Relaxed structures from a DFT study of one CO molecule in hydrogenated amorphous silicon carbonitride (SiCN:H) with 21% H (modelled as Si46N32C26H28)

They can include metastable forms, forms that only their symmetry keeps from distorting, and reference structures, such as a clean host or a free molecule. Many lattices were held, and may come from another functional. Learned potentials proposed many of the starting structures, and made any amorphous part.

A cell of the film with one added CO (27 C, 28 H, 32 N, 1 O and 46 Si atoms), relaxed in r2SCAN+rVV10:
134
Lattice="10.6766 -0.1583 -0.1676 -0.1569 11.6929 0.0446 -0.16 0.0459 11.3852" pbc="T T T"
H 2.204 1.452 0.247
Si 6.575 5.178 0.194
H 1.852 7.648 0.21
Si 3.737 9.565 0.196
C 6.695 11.18 0.195
C 3.672 11.359 0.327
H 1.208 4.72 0.432
H 7.45 0.371 0.451
Si 4.711 2.999 0.516
N 5.635 6.675 0.464
H 1.412 11.115 0.796
H 10.491 6.979 1.284
C 9.457 7.345 1.269
H 7.005 3.11 1.363
C 6.181 3.838 1.376
Si 9.349 9.157 1.441
N 4.894 9.089 1.547
H 9.837 0.626 1.69
N 3.881 2.133 1.772
Si 6.153 10.331 1.818
H 8.884 6.717 1.949
Si 3.958 0.408 2.028
Si 4.989 7.393 1.959
H 2.607 8.038 1.977
Si 1.03 11.179 2.202
H 2.617 6.329 2.311
H 0.487 1.86 2.398
H 5.963 4.087 2.417
C 7.752 9.539 2.393
C 0.038 0.866 2.512
C 3.142 7.265 2.537
N 0.089 9.743 2.455
H 6.263 0.865 2.625
H 3.925 2.655 2.653
H 6.923 6.073 2.692
C 5.641 0.02 2.98
H 3.847 4.82 2.999
H 8.063 10.351 3.084
N 2.52 11.507 3.14
C 9.438 4.621 3.266
C 6.277 6.745 3.271
Si 7.387 8.269 3.712
H 1.424 4.327 3.81
Si 10.399 8.97 3.846
O 8.603 4.274 3.959
N 3.93 4.842 4.013
Si 10.259 0.407 4.091
H 8.541 1.931 4.097
H 0.956 8.383 4.221
N 9.059 7.875 4.253
N 8.679 0.969 4.404
Si 2.93 7.683 4.375
H 1.417 1.99 4.669
Si 5.229 5.851 4.668
N 9.994 10.401 4.673
H 6.233 1.996 4.793
Si 2.344 4.936 4.807
Si 2.96 11.189 4.817
N 6.462 9.134 4.902
Si 5.861 0.567 4.974
C 3.283 9.392 5.091
N 0.655 1.613 5.232
N 1.8 6.584 5.193
N 4.381 7.205 5.165
H 7.53 6.557 5.603
Si 4.917 8.728 5.593
N 4.257 0.504 5.71
Si 8.775 7.287 5.868
N 1.748 11.149 6.006
Si 8.632 0.852 6.13
H 9.425 3.018 6.137
H 2.103 2.987 6.197
Si 9.983 9.86 6.346
C 2.491 3.989 6.363
C 5.559 5.241 6.419
Si 7.003 9.713 6.466
C 6.915 11.612 6.488
H 6.514 4.718 6.579
N 9.953 6.279 6.639
Si 0.869 7.082 6.581
N 0.645 8.814 6.594
Si 2.164 9.62 6.577
Si 1.041 0.708 6.665
N 8.798 2.476 6.733
C 8.552 8.846 6.935
C 10.061 -0.116 6.954
Si 4.288 3.985 7.053
H 7.698 6.012 7.307
C 5.549 8.843 7.344
Si 4.126 1.007 7.497
N 4.965 2.5 7.672
Si 5.577 6.87 7.718
Si 2.056 4.738 8.06
C 2.191 1.014 8.178
C 7.341 6.525 8.196
Si 6.955 0.329 8.301
C 1.452 6.48 8.252
C 2.785 9.539 8.324
Si 8.925 2.725 8.44
Si 10.238 5.999 8.405
N 3.648 4.574 8.483
Si 8.242 8.057 8.614
Si 4.599 9.811 8.616
Si 9.847 -0.077 8.75
N 9.13 4.454 8.769
C 5.018 11.615 8.78
N 7.368 1.97 8.884
N 10.134 1.604 9.109
Si 1.941 11.031 9.101
N 8.081 11.073 9.136
Si 2.611 7.768 9.203
Si 5.85 2.709 9.267
N 1.261 3.855 9.293
C 4.424 6.928 9.257
Si 1.148 2.141 9.406
Si 7.653 5.165 9.367
C 9.805 7.493 9.523
N 0.319 10.687 9.505
Si 4.388 5.16 9.826
C 6.061 4.416 9.855
C 7.295 8.406 10.236
N 4.7 9.338 10.303
Si 0.062 9.201 10.422
Si 5.546 7.852 10.461
Si 5.115 0.23 10.647
N 5.09 1.971 10.646
Si 7.76 10.172 10.591
C 1.913 8.531 10.915
N 1.639 2.208 11.043
Si 1.899 3.898 10.964
N 7.963 5.654 10.996
Si 8.618 7.214 10.974
N 3.568 4.348 11.185
N 9.394 9.818 11.237

A cell of the film with one added CO (27 C, 28 H, 32 N, 1 O and 46 Si atoms), relaxed in r2SCAN+rVV10:
134
Lattice="10.6766 -0.1583 -0.1676 -0.1569 11.6929 0.0446 -0.16 0.0459 11.3852" pbc="T T T"
H 2.199 1.453 0.243
Si 6.577 5.174 0.186
H 1.855 7.645 0.202
Si 3.74 9.561 0.187
C 6.698 11.177 0.186
C 3.674 11.356 0.316
H 7.453 0.368 0.443
H 1.21 4.723 0.42
Si 4.711 2.995 0.506
N 5.637 6.67 0.456
H 1.417 11.108 0.787
H 7.004 3.103 1.349
H 10.5 6.979 1.269
C 9.463 7.337 1.262
C 6.181 3.833 1.366
Si 9.352 9.151 1.432
N 4.898 9.086 1.538
H 9.842 0.624 1.68
N 3.881 2.129 1.763
Si 6.157 10.327 1.809
H 8.893 6.711 1.943
Si 3.961 0.404 2.019
Si 4.993 7.389 1.95
H 2.612 8.037 1.968
Si 1.033 11.174 2.193
H 2.619 6.327 2.302
H 0.493 1.854 2.387
H 5.963 4.079 2.408
C 7.755 9.533 2.383
N 0.092 9.739 2.448
C 0.043 0.862 2.501
C 3.145 7.263 2.53
H 6.265 0.861 2.615
H 3.924 2.651 2.643
O 9.498 4.201 2.584
H 6.929 6.068 2.684
C 5.644 0.016 2.97
H 3.848 4.82 2.99
H 8.068 10.344 3.075
N 2.523 11.502 3.131
C 6.282 6.739 3.263
C 9.051 4.366 3.616
Si 7.391 8.264 3.704
H 1.421 4.337 3.8
Si 10.401 8.968 3.839
N 3.93 4.84 4.005
Si 10.264 0.406 4.081
H 8.546 1.935 4.087
N 9.064 7.87 4.244
H 0.96 8.385 4.216
N 8.685 0.972 4.394
Si 2.934 7.682 4.367
H 1.427 1.98 4.658
Si 5.232 5.847 4.66
N 9.993 10.4 4.663
H 6.236 1.993 4.783
Si 2.344 4.937 4.8
Si 2.963 11.185 4.809
N 6.465 9.131 4.893
Si 5.864 0.563 4.965
C 3.287 9.39 5.084
N 0.662 1.609 5.22
N 1.804 6.585 5.186
N 4.386 7.203 5.155
H 7.532 6.552 5.595
Si 4.921 8.725 5.585
N 4.26 0.502 5.701
Si 8.779 7.279 5.857
N 1.751 11.146 5.998
Si 8.636 0.853 6.121
H 9.373 3.055 6.116
H 2.1 2.988 6.188
Si 9.984 9.858 6.338
C 2.492 3.988 6.354
C 5.56 5.238 6.411
Si 7.008 9.709 6.458
C 6.919 11.609 6.478
H 6.515 4.715 6.572
N 9.957 6.276 6.634
Si 0.872 7.081 6.575
N 0.647 8.813 6.587
Si 2.167 9.618 6.57
Si 1.044 0.706 6.656
N 8.797 2.476 6.726
C 10.063 -0.116 6.944
C 8.555 8.841 6.925
Si 4.29 3.981 7.044
H 7.7 6.009 7.299
C 5.552 8.84 7.336
Si 4.129 1.004 7.489
N 4.968 2.497 7.663
Si 5.579 6.867 7.709
Si 2.058 4.736 8.051
C 2.194 1.012 8.169
C 1.456 6.478 8.246
C 7.343 6.521 8.188
Si 6.958 0.326 8.293
C 2.788 9.537 8.317
Si 8.927 2.724 8.432
Si 10.242 5.997 8.398
N 3.649 4.57 8.474
Si 8.246 8.053 8.605
Si 4.603 9.808 8.608
Si 9.849 -0.08 8.741
N 9.132 4.451 8.761
C 5.022 11.612 8.771
N 7.37 1.965 8.879
N 10.135 1.602 9.099
Si 1.944 11.028 9.095
N 8.084 11.068 9.127
C 4.427 6.925 9.248
Si 2.615 7.765 9.195
Si 5.853 2.705 9.259
N 1.263 3.853 9.283
Si 1.15 2.139 9.398
Si 7.655 5.162 9.359
C 9.808 7.489 9.516
N 0.321 10.683 9.496
C 6.063 4.413 9.847
Si 4.39 5.157 9.818
C 7.298 8.402 10.229
N 4.703 9.334 10.295
Si 0.065 9.198 10.414
Si 5.55 7.848 10.454
Si 5.118 0.226 10.638
N 5.09 1.968 10.637
Si 7.763 10.169 10.583
C 1.916 8.528 10.907
N 1.638 2.207 11.034
Si 1.899 3.897 10.954
N 7.964 5.651 10.988
Si 8.621 7.21 10.967
N 3.568 4.345 11.176
N 9.397 9.813 11.23

A cell of the film with one added CO (27 C, 28 H, 32 N, 1 O and 46 Si atoms), relaxed in r2SCAN+rVV10:
134
Lattice="10.6766 -0.1583 -0.1676 -0.1569 11.6929 0.0446 -0.16 0.0459 11.3852" pbc="T T T"
Si 6.555 5.178 0.188
H 1.852 7.644 0.207
Si 3.737 9.562 0.19
C 6.695 11.18 0.191
H 2.179 1.474 0.261
C 3.669 11.356 0.317
H 7.451 0.371 0.446
H 1.212 4.754 0.397
Si 4.692 2.997 0.506
N 5.619 6.674 0.457
O 9.335 2.899 0.58
H 1.419 11.086 0.796
H 10.515 6.997 1.246
C 9.468 7.324 1.263
H 6.942 3.106 1.415
C 9.577 3.67 1.381
C 6.138 3.851 1.379
Si 9.348 9.138 1.44
N 4.894 9.089 1.543
H 9.867 0.618 1.694
N 3.865 2.126 1.762
Si 6.156 10.328 1.813
Si 3.959 0.402 2.021
H 8.936 6.672 1.954
Si 4.984 7.392 1.955
H 2.606 8.049 1.979
Si 1.04 11.149 2.204
H 2.606 6.339 2.305
H 0.537 1.822 2.409
H 5.887 4.127 2.405
C 7.751 9.527 2.387
C 0.065 0.841 2.518
C 3.137 7.271 2.537
N 0.089 9.722 2.455
H 6.269 0.863 2.617
H 3.908 2.651 2.642
H 6.928 6.067 2.692
C 5.645 0.02 2.972
H 3.828 4.827 2.989
H 8.068 10.338 3.077
N 2.531 11.487 3.136
C 6.273 6.737 3.265
Si 7.383 8.261 3.709
H 1.387 4.35 3.802
Si 10.394 8.963 3.848
N 3.91 4.845 4.003
Si 10.269 0.401 4.093
H 8.588 1.956 4.094
H 0.953 8.387 4.234
N 9.055 7.872 4.251
N 8.693 0.985 4.394
Si 2.926 7.683 4.376
H 1.425 1.985 4.672
Si 5.218 5.846 4.66
N 9.988 10.397 4.671
H 6.229 1.997 4.787
Si 2.323 4.94 4.798
Si 2.962 11.181 4.817
N 6.458 9.131 4.895
Si 5.86 0.567 4.967
C 3.281 9.387 5.094
N 0.663 1.608 5.234
N 1.797 6.588 5.196
N 4.379 7.202 5.162
H 7.526 6.549 5.597
Si 4.915 8.724 5.59
N 4.258 0.5 5.705
Si 8.772 7.28 5.862
N 1.749 11.145 6.005
Si 8.635 0.857 6.121
H 9.448 3.012 6.138
H 2.088 2.988 6.19
Si 9.979 9.857 6.345
C 7.075 -0.08 6.432
C 2.482 3.988 6.351
C 5.553 5.234 6.409
Si 7.002 9.711 6.459
H 6.508 4.711 6.571
N 9.949 6.276 6.639
Si 0.863 7.083 6.582
N 0.64 8.814 6.599
Si 2.161 9.617 6.579
Si 1.043 0.703 6.667
N 8.8 2.484 6.725
C 10.059 -0.117 6.949
C 8.547 8.842 6.93
Si 4.28 3.98 7.041
H 7.694 6.009 7.3
C 5.548 8.843 7.339
Si 4.124 1.003 7.493
N 4.959 2.497 7.666
Si 5.572 6.867 7.708
Si 2.05 4.738 8.046
C 2.191 1.01 8.18
C 7.334 6.522 8.189
Si 6.955 0.327 8.293
C 1.447 6.479 8.252
C 2.783 9.538 8.324
Si 8.922 2.725 8.435
Si 10.233 5.998 8.404
N 3.641 4.574 8.469
Si 8.237 8.053 8.609
Si 4.598 9.809 8.611
Si 9.845 -0.08 8.745
N 9.124 4.453 8.774
C 5.02 11.613 8.773
N 7.364 1.969 8.873
N 10.131 1.602 9.097
Si 1.94 11.028 9.107
N 8.08 11.071 9.133
C 4.421 6.927 9.247
Si 2.609 7.765 9.199
Si 5.845 2.705 9.26
N 1.255 3.852 9.277
Si 1.142 2.139 9.402
Si 7.643 5.165 9.361
C 9.799 7.489 9.52
N 0.316 10.684 9.505
C 6.054 4.412 9.847
Si 4.382 5.158 9.812
C 7.291 8.405 10.232
N 4.698 9.335 10.297
Si 0.059 9.197 10.418
Si 5.542 7.85 10.455
Si 5.116 0.227 10.641
N 5.087 1.97 10.642
Si 7.759 10.17 10.588
Si 1.892 3.908 10.942
C 1.912 8.527 10.91
N 1.619 2.221 11.043
N 7.939 5.663 10.988
Si 8.611 7.215 10.972
N 3.558 4.346 11.167
N 9.391 9.805 11.237

A cell of the film with one added CO (27 C, 28 H, 32 N, 1 O and 46 Si atoms), relaxed in r2SCAN+rVV10:
134
Lattice="11.1336 0.1343 0.0898 0.134 11.1444 -0.0813 0.0886 -0.0813 11.3627" pbc="T T T"
H 3.293 3.137 0.165
C 9.519 6.239 0.208
H 4.325 6.584 0.225
H 1.173 1.541 0.264
H 8.776 1.614 0.352
H 10.214 5.438 0.479
Si 7.756 5.882 0.466
C 10.94 10.115 0.515
C 4.803 10.611 0.481
Si 1.558 10.287 0.609
N 6.988 7.417 0.857
C 1.646 0.914 1.028
Si 3.51 1.024 1.01
Si 6.254 3.472 1.033
C 8.248 10.245 1.042
C 9.682 7.533 1.053
Si 6.671 11.165 1.127
Si 4.103 8.827 1.249
N 7.606 4.496 1.524
N 6.429 1.813 1.567
Si 8.025 8.527 1.635
H 4.937 5.32 1.855
Si 9.843 10.604 1.884
H 1.04 6.238 1.963
C 2.463 9.388 1.987
H 3.946 3.905 2.137
C 4.98 4.268 2.185
N 10.262 0.972 2.7
Si 0.928 1.22 2.715
Si 10.106 7.231 2.728
N 4.815 8.21 2.738
N 6.311 10.848 2.724
C 3.78 1.273 2.82
N 0.496 6.339 2.819
Si 5.571 1.243 3.021
Si 8.429 4.558 3.151
N 10.457 9.09 3.16
N 1.587 2.912 3.286
N 9.885 3.685 3.347
Si 3.258 10.681 3.309
N 8.832 6.239 3.434
Si 1.134 9.244 3.39
Si 5.869 9.435 3.454
C 7.542 8.644 3.604
C 1.498 10.971 3.844
Si 9.743 2.022 3.954
Si 5.506 4.511 4.025
N 3.014 6.12 4.072
H 10.097 9.323 4.099
H 8.141 9.434 4.072
Si 3.067 2.447 4.151
Si 0.304 3.724 4.226
Si 4.32 7.259 4.158
Si 1.367 6.531 4.268
C 5.823 6.295 4.449
Si 7.57 6.994 4.409
C 4.533 10.171 4.52
C 7.209 3.951 4.579
N 5.781 1.524 4.668
N 1.292 8.19 4.767
N 11.057 2.399 5.079
N 8.685 1.421 5.205
C 4.188 3.755 5.205
Si 7.164 2.211 5.369
Si 4.528 0.617 5.504
N 2.905 1.358 5.522
Si 2.913 5.042 5.479
C 0.944 5.138 5.467
H 5.761 6.147 5.542
Si 1.469 0.285 5.675
H 9.867 4.535 5.92
N 8.092 6.545 6.03
C 3.917 7.904 6.023
H 6.42 8.896 6.097
Si 4.994 9.365 6.103
Si 7.695 4.834 6.256
Si 2.152 8.481 6.287
Si 10.008 2.01 6.377
C 9.25 3.88 6.541
N 11.128 0.587 6.63
N 2.3 10.154 6.633
H 4.244 7.09 6.676
H 3.186 5.591 6.828
H 7.658 7.1 6.771
N 6.455 2.172 6.996
Si 5.246 3.452 7.043
H 10.059 9.238 6.954
C 5.019 10.993 7.033
Si 0.586 5.793 7.41
H 8.756 11.11 7.442
N 6.379 4.723 7.505
C 1.078 7.646 7.634
Si 6.278 0.713 7.945
Si 3.348 10.837 7.868
H 2.367 2.022 8.033
H 1.611 4.965 8.109
Si 0.357 0.655 8.176
Si 9.678 3.956 8.248
Si 10.781 8.997 8.232
N 10.275 2.182 8.281
C 7.991 0.179 8.402
N 4.339 3.121 8.483
H 1.733 7.562 8.524
C 2.106 1.106 8.567
H 3.527 3.722 8.628
N 10.314 5.526 8.595
N 3.935 9.79 9.104
N 11.134 10.552 9.052
Si 8.774 1.801 9.231
N 8.321 3.49 9.179
Si 6.905 4.485 9.273
C 9.619 8.317 9.534
N 5.63 0.861 9.587
H 2.266 1.295 9.633
Si 9.276 6.511 9.695
H 3.229 9.384 9.712
Si 8.337 9.827 9.659
N 6.677 9.232 9.948
Si 4.963 2.41 9.972
C 7.371 6.1 9.964
Si 5.283 10.377 10.058
H 3.79 7.596 10.357
Si 10.145 10.868 10.514
N 6.061 3.589 10.602
Si 6.362 7.615 10.643
C 1.198 4.116 10.699
H 2.261 9.776 10.717
H 0.829 7.543 10.77
C 9.547 1.489 10.862
H 10.311 2.262 11.003
N 3.836 2.199 11.221
O 1.882 4.893 11.175
C 4.525 7.513 11.165
Si 10.677 8.373 11.189

A cell of the film with one added CO (27 C, 28 H, 32 N, 1 O and 46 Si atoms), relaxed in r2SCAN+rVV10:
134
Lattice="11.1336 0.1343 0.0898 0.134 11.1444 -0.0813 0.0886 -0.0813 11.3627" pbc="T T T"
H 3.145 3.099 0.045
C 9.522 6.223 0.153
H 1.133 1.545 0.298
H 4.299 6.627 0.266
H 10.245 5.435 0.393
Si 7.758 5.875 0.427
H 8.565 1.399 0.519
C 10.952 10.068 0.486
C 4.796 10.626 0.489
Si 1.554 10.292 0.62
N 6.976 7.388 0.853
C 1.628 0.917 1.049
Si 3.489 1.039 1.007
Si 6.243 3.469 1.026
C 9.679 7.513 1.01
C 8.224 10.194 1.036
Si 6.661 11.144 1.128
Si 4.109 8.867 1.296
N 7.593 4.5 1.493
N 6.417 1.806 1.566
Si 8.007 8.492 1.637
Si 9.836 10.542 1.834
H 4.965 5.325 1.867
H 1.049 6.266 1.917
C 2.455 9.406 2.014
H 3.96 3.925 2.164
C 4.999 4.274 2.205
N 10.247 0.919 2.583
Si 10.11 7.221 2.682
N 6.323 10.847 2.736
Si 0.905 1.22 2.759
C 3.766 1.264 2.818
N 0.501 6.33 2.774
N 4.828 8.23 2.766
Si 5.551 1.232 3.006
Si 8.415 4.585 3.089
N 10.453 9.079 3.122
N 1.652 2.962 3.228
N 9.872 3.711 3.186
Si 3.238 10.693 3.335
N 8.83 6.248 3.402
Si 1.121 9.251 3.395
Si 5.88 9.445 3.487
C 7.55 8.639 3.638
Si 9.666 2.032 3.706
C 1.47 10.97 3.895
Si 5.532 4.527 4.046
N 3.016 6.128 4.045
Si 3.088 2.469 4.131
Si 0.303 3.726 4.087
H 10.07 9.3 4.054
H 8.162 9.436 4.076
Si 1.362 6.524 4.231
Si 4.325 7.264 4.158
Si 7.598 6.979 4.433
C 5.838 6.308 4.489
C 4.527 10.193 4.536
N 5.75 1.538 4.647
C 7.25 3.945 4.57
N 11.028 2.308 4.765
N 1.258 8.179 4.753
N 8.66 1.419 5.018
C 4.209 3.771 5.207
Si 7.148 2.193 5.311
Si 2.892 5.032 5.436
C 0.916 5.108 5.396
Si 4.521 0.632 5.516
N 2.904 1.393 5.522
H 5.785 6.155 5.582
Si 1.474 0.344 5.716
H 10.057 4.364 6.037
N 8.194 6.454 6.016
C 3.883 7.936 5.976
Si 10.001 1.995 6.076
H 6.409 8.87 6.117
Si 4.994 9.371 6.112
Si 7.796 4.748 6.251
Si 2.12 8.5 6.266
C 9.378 3.714 6.604
H 4.188 7.09 6.593
N 11.175 0.895 6.73
N 2.241 10.182 6.653
H 3.094 5.627 6.762
H 7.838 7 6.805
H 10.126 9.368 6.928
N 6.493 2.15 6.954
Si 5.291 3.437 7.025
C 5.025 11.001 7.042
Si 0.546 5.802 7.379
N 6.463 4.679 7.486
H 8.826 11.178 7.499
C 1.06 7.662 7.612
Si 3.343 10.843 7.881
Si 6.313 0.72 7.957
H 2.436 2.032 8.055
H 1.562 4.952 8.055
Si 10.802 9.074 8.225
Si 0.361 0.839 8.316
C 8.036 0.23 8.444
Si 9.787 3.855 8.355
N 4.381 3.107 8.457
N 10.269 5.525 8.533
H 1.717 7.553 8.497
C 2.162 1.123 8.595
H 3.564 3.701 8.585
C 4.749 6.717 8.586
N 10.453 2.3 8.822
O 3.907 5.987 8.858
N 3.931 9.786 9.107
N 11.123 10.638 9.057
N 8.346 3.504 9.225
Si 6.937 4.472 9.276
Si 8.824 1.84 9.408
C 9.622 8.331 9.484
N 5.637 0.861 9.594
Si 9.266 6.517 9.639
H 2.367 1.31 9.653
H 3.217 9.406 9.724
Si 8.34 9.831 9.662
C 7.355 6.11 9.948
Si 4.966 2.41 9.968
N 6.675 9.241 9.951
Si 5.282 10.38 10.062
H 3.735 7.711 10.492
Si 10.126 10.869 10.54
N 6.061 3.589 10.601
Si 6.345 7.625 10.641
H 0.822 7.487 10.726
H 2.288 9.78 10.744
C 9.384 1.424 11.087
Si 10.681 8.344 11.142
N 3.818 2.207 11.206
C 4.513 7.569 11.241
H 10.094 2.208 11.363

A cell of the film with one added CO (27 C, 28 H, 32 N, 1 O and 46 Si atoms), relaxed in r2SCAN+rVV10:
134
Lattice="11.3335 0.0023 -0.0803 0.0021 11.3326 0.0532 -0.0801 0.0533 11.3846" pbc="T T T"
C 6.924 3.21 0.136
H 10.316 8.058 0.116
N 0.317 1.192 0.206
H 0.268 5.022 0.407
Si 2.73 4.594 0.598
H 6.83 4.152 0.689
Si 10.495 4.099 0.821
H 2.659 10.942 0.807
C 2.526 2.886 1.049
H 8.451 5.575 1.017
C 4.477 8.277 1.096
O 3.361 8.506 1.118
N 7.047 0.03 1.274
N 4.883 1.45 1.326
N 9.169 1.544 1.351
Si 6.512 1.791 1.423
C 10.167 10.44 1.445
Si 10.852 1.137 1.647
H 1.545 3.052 1.646
C 9.081 4.986 1.693
N 11.197 3.061 1.968
Si 8.63 11.324 1.968
C 2.609 5.47 2.247
H 10.55 9.723 2.188
Si 3.715 2.195 2.322
H 9.589 5.727 2.345
H 1.705 6.099 2.273
H 3.441 6.174 2.392
H 6.633 8.214 2.421
N 7.021 2.59 2.827
H 1.947 0.649 2.874
N 2.961 0.768 2.89
Si 8.068 4.072 3.032
H 6.076 5.349 2.981
H 8.278 8.312 3.064
C 7.215 8.324 3.345
H 2.317 8.54 3.331
C 11.193 0.936 3.598
Si 10.915 2.843 3.624
N 4.202 3.361 3.622
C 6.751 5.126 3.836
C 8.276 11.26 3.769
Si 2.729 4.373 3.887
N 4.937 9.973 3.928
Si 7.855 1.771 4.138
Si 6.761 9.995 4.11
Si 3.765 11.303 4.242
C 9.146 3.171 4.275
N 2.501 8.487 4.333
C 1.304 3.31 4.539
Si 10.109 11.003 4.493
Si 6.911 6.929 4.576
Si 5.688 3.676 4.679
H 4.662 0.982 4.789
H 2.408 6.461 4.803
Si 4.204 8.651 4.855
N 10.843 9.385 4.882
Si 1.191 1.38 5.003
N 2.926 5.614 5.082
N 5.216 7.215 5.113
N 6.719 2.247 5.42
C 2.257 11.167 5.392
Si 1.324 9.269 5.457
N 8.306 7.239 5.675
N 6.926 10.08 5.835
N 10.478 4.756 5.938
Si 9.833 8.211 5.879
N 9.676 0.173 6.018
Si 9.001 3.921 6.011
Si 4.285 6.015 6.053
H 10.893 7.231 6.068
Si 0.623 3.855 6.219
N 5.134 4.529 6.162
H 10.566 5.578 6.525
C 4.077 9.272 6.546
C 0.45 2.022 6.646
Si 8.368 10.562 6.648
H 3.323 3.075 6.717
N 7.751 4.884 6.879
N 1.525 8.504 6.965
Si 5.67 10.039 7.022
Si 3.067 10.804 7.008
Si 10.173 1.438 7.07
Si 7.357 1.89 7.067
N 8.934 2.589 7.081
Si 8.38 6.423 7.263
H 1.605 5.825 7.36
C 9.146 9.094 7.445
Si 6.199 4.35 7.509
H 9.801 6.407 7.645
N 7.688 0.293 7.717
C 3.174 2.721 7.742
C 1.207 4.868 7.701
N 3.857 6.643 7.703
Si 3.059 8.253 7.655
C 4.623 0.037 7.837
Si 1.638 1.685 8.016
H 10.088 9.37 7.988
C 6.232 2.681 8.161
H 0.27 5.094 8.235
Si 4.627 1.783 8.332
C 1.751 11.169 8.304
N 6.212 9.253 8.492
N 7.728 7.01 8.746
C 10.294 0.824 8.836
Si 7.826 8.709 8.836
Si 0.1 10.783 8.833
Si 2.254 3.95 8.895
N 5.595 4.889 9.104
Si 8.638 0.164 9.163
H 6.976 6.495 9.199
Si 4.353 6.06 9.285
N 3.325 9.066 9.321
Si 4.863 9.999 9.269
H 7.081 1.637 9.559
C 1.27 2.564 9.619
Si 5.883 3.288 9.905
Si 2.126 10.204 9.91
N 4.589 2.088 10.079
Si 10.943 2.092 10.127
H 2.141 6.038 10.141
H 4.84 7.167 10.133
C 2.89 5.22 10.221
N 0.34 9.806 10.196
C 8.473 9.853 10.203
C 7.739 1.166 10.275
N 5.406 10.715 10.722
N 9.852 3.298 10.752
C 2.747 0.08 11.133
Si 7.076 10.945 11.071
Si 4.436 0.758 11.179
Si 1.828 1.694 11.178
Si 10.164 9.567 11.199
Si 8.479 2.42 11.325

A cell of the film with one added CO (27 C, 28 H, 32 N, 1 O and 46 Si atoms), relaxed in r2SCAN+rVV10:
134
Lattice="11.3335 0.0023 -0.0803 0.0021 11.3326 0.0532 -0.0801 0.0533 11.3846" pbc="T T T"
C 6.993 3.181 0.138
N 0.365 1.225 0.289
H 0.047 5.246 0.325
O 4.986 7.607 0.623
H 6.895 4.113 0.695
Si 3.297 4.602 0.652
Si 10.419 4.244 0.765
H 4.782 4.616 0.753
H 2.703 10.925 0.81
C 4.096 8.259 0.909
C 2.619 2.93 1.043
H 8.306 5.621 1.028
N 7.114 0.04 1.243
N 4.928 1.436 1.331
N 9.257 1.451 1.314
Si 6.559 1.764 1.419
C 9.907 9.961 1.426
H 1.668 3.211 1.532
Si 10.925 1.511 1.697
C 8.983 5.041 1.667
Si 8.718 11.212 1.922
N 11.134 3.257 1.985
H 1.547 5.716 2.042
C 2.605 5.458 2.199
H 10.323 9.319 2.209
Si 3.749 2.197 2.311
H 9.501 5.798 2.294
H 3.118 6.397 2.444
H 6.592 8.239 2.401
H 1.977 0.636 2.825
N 7.066 2.591 2.809
N 2.983 0.783 2.89
Si 8.05 4.102 3.026
H 6.057 5.354 2.977
H 8.253 8.334 2.965
C 7.207 8.338 3.302
H 2.338 8.575 3.3
C 11.208 1.038 3.555
N 4.227 3.355 3.636
Si 10.922 2.981 3.664
C 8.316 11.266 3.732
Si 2.763 4.406 3.838
C 6.736 5.139 3.831
N 4.956 9.998 3.906
Si 7.893 1.781 4.121
Si 6.787 10.014 4.075
Si 3.784 11.321 4.233
C 9.147 3.226 4.281
N 2.52 8.523 4.303
Si 10.133 11.057 4.439
C 1.331 3.361 4.54
Si 6.928 6.952 4.534
Si 5.7 3.681 4.673
H 4.679 0.995 4.79
H 2.439 6.489 4.759
Si 4.218 8.685 4.824
N 10.877 9.443 4.849
Si 1.218 1.429 4.974
N 2.95 5.641 5.048
N 5.238 7.253 5.083
N 6.75 2.264 5.414
Si 1.339 9.308 5.426
C 2.266 11.197 5.376
N 8.328 7.266 5.623
Si 9.854 8.256 5.82
N 6.939 10.118 5.801
N 10.508 4.782 5.935
N 9.698 0.231 5.975
Si 9.028 3.95 6.016
Si 4.322 6.042 5.971
H 10.908 7.266 5.988
Si 0.655 3.881 6.228
N 5.157 4.56 6.16
H 10.599 5.617 6.503
C 4.09 9.298 6.525
C 0.484 2.046 6.642
Si 8.391 10.606 6.596
H 3.328 3.116 6.733
N 7.785 4.922 6.868
N 1.532 8.526 6.933
Si 5.686 10.071 6.99
Si 3.082 10.839 6.991
Si 10.204 1.462 7.069
Si 7.386 1.921 7.062
N 8.967 2.622 7.091
Si 8.41 6.473 7.218
H 1.604 5.843 7.393
C 9.162 9.128 7.385
Si 6.247 4.39 7.483
H 9.83 6.465 7.603
N 3.855 6.662 7.631
Si 3.057 8.296 7.629
N 7.717 0.321 7.687
C 1.207 4.881 7.724
C 4.646 0.069 7.814
C 3.19 2.754 7.757
H 10.102 9.4 7.933
Si 1.662 1.689 8.024
C 6.254 2.733 8.161
H 0.261 5.101 8.243
Si 4.651 1.811 8.332
C 1.788 11.178 8.307
N 6.217 9.264 8.449
N 7.743 7.043 8.695
C 10.334 0.826 8.839
Si 7.839 8.742 8.778
Si 0.136 10.777 8.843
Si 2.23 3.943 8.92
Si 8.672 0.157 9.134
N 5.614 4.949 9.113
Si 4.184 5.821 9.057
H 6.973 6.547 9.135
Si 4.888 10.02 9.244
N 3.366 9.049 9.317
H 7.118 1.648 9.536
C 1.297 2.55 9.646
Si 5.928 3.274 9.934
Si 2.148 10.196 9.921
N 4.629 2.091 10.081
C 8.477 9.851 10.141
C 7.769 1.157 10.241
Si 10.977 2.081 10.165
C 2.895 5.271 10.221
H 2.042 5.967 10.176
N 0.38 9.789 10.188
N 5.435 10.718 10.701
N 9.872 3.29 10.757
Si 7.111 10.938 11.044
C 2.776 0.08 11.14
H 10.247 7.9 11.098
Si 4.47 0.75 11.186
Si 1.885 1.719 11.224
Si 10.103 9.38 11.152
Si 8.524 2.37 11.318
